Relaxed crystal structures

Sr2RhZn (R3m), relaxed in r2SCAN+rVV10:
{"group": "R3m", "cell": {"a": 4.315, "c": 23.708}, "sites": [["Sr", "3a", 0, 0, 0], ["Sr", "3a", 0, 0, 0.1697], ["Rh", "3a", 0, 0, 0.4179], ["Zn", "3a", 0, 0, 0.7516]]}

Sr2AgCd (Amm2), relaxed in r2SCAN+rVV10:
{"group": "Amm2", "cell": {"a": 4.8, "b": 4.524, "c": 12.142}, "sites": [["Sr", "2a", 0, 0, 0], ["Sr", "2b", 0.5, 0, 0.2854], ["Ag", "2a", 0, 0, 0.7102], ["Cd", "2b", 0.5, 0, 0.5757]]}

Sr2AgCd (Amm2), relaxed in r2SCAN:
{"group": "Amm2", "cell": {"a": 4.826, "b": 4.568, "c": 12.228}, "sites": [["Sr", "2a", 0, 0, 0], ["Sr", "2b", 0.5, 0, 0.2847], ["Ag", "2a", 0, 0, 0.7094], ["Cd", "2b", 0.5, 0, 0.5755]]}

Sr2GaSi (Amm2), relaxed in r2SCAN+rVV10:
{"group": "Amm2", "cell": {"a": 4.214, "b": 4.698, "c": 11.736}, "sites": [["Sr", "2a", 0, 0, 0], ["Sr", "2b", 0.5, 0, 0.2811], ["Ga", "2a", 0, 0, 0.7013], ["Si", "2b", 0.5, 0, 0.5759]]}

LiSr2Rh (R3m), relaxed in r2SCAN+rVV10:
{"group": "R3m", "cell": {"a": 4.339, "c": 22.881}, "sites": [["Li", "3a", 0, 0, 0], ["Sr", "3a", 0, 0, 0.2486], ["Sr", "3a", 0, 0, 0.418], ["Rh", "3a", 0, 0, 0.6662]]}

Sr2PtGa (R3m), relaxed in r2SCAN+rVV10:
{"group": "R3m", "cell": {"a": 4.386, "c": 23.987}, "sites": [["Sr", "3a", 0, 0, 0], ["Sr", "3a", 0, 0, 0.1687], ["Pt", "3a", 0, 0, 0.4176], ["Ga", "3a", 0, 0, 0.751]]}

LiSr2Hg (Amm2), relaxed in r2SCAN+rVV10:
{"group": "Amm2", "cell": {"a": 4.771, "b": 4.69, "c": 12.369}, "sites": [["Li", "2a", 0, 0, 0], ["Sr", "2a", 0, 0, 0.3014], ["Sr", "2b", 0.5, 0, 0.5906], ["Hg", "2b", 0.5, 0, 0.88]]}

Sr2PdGe (Amm2), relaxed in r2SCAN+rVV10:
{"group": "Amm2", "cell": {"a": 4.554, "b": 4.759, "c": 10.523}, "sites": [["Sr", "2a", 0, 0, 0], ["Sr", "2b", 0.5, 0, 0.2893], ["Pd", "2a", 0, 0, 0.6952], ["Ge", "2b", 0.5, 0, 0.5961]]}

Sr2NiZn (R3m), relaxed in r2SCAN+rVV10:
{"group": "R3m", "cell": {"a": 4.238, "c": 23.704}, "sites": [["Sr", "3a", 0, 0, 0], ["Sr", "3a", 0, 0, 0.1721], ["Ni", "3a", 0, 0, 0.4191], ["Zn", "3a", 0, 0, 0.7528]]}

Sr2AuZn (Amm2), relaxed in r2SCAN+rVV10:
{"group": "Amm2", "cell": {"a": 4.524, "b": 4.514, "c": 11.632}, "sites": [["Sr", "2a", 0, 0, 0], ["Sr", "2b", 0.5, 0, 0.2853], ["Au", "2a", 0, 0, 0.7053], ["Zn", "2b", 0.5, 0, 0.5827]]}

Sr2AgHg (Amm2), relaxed in r2SCAN+rVV10:
{"group": "Amm2", "cell": {"a": 4.817, "b": 4.404, "c": 12.022}, "sites": [["Sr", "2a", 0, 0, 0], ["Sr", "2b", 0.5, 0, 0.2819], ["Ag", "2a", 0, 0, 0.7132], ["Hg", "2b", 0.5, 0, 0.5678]]}
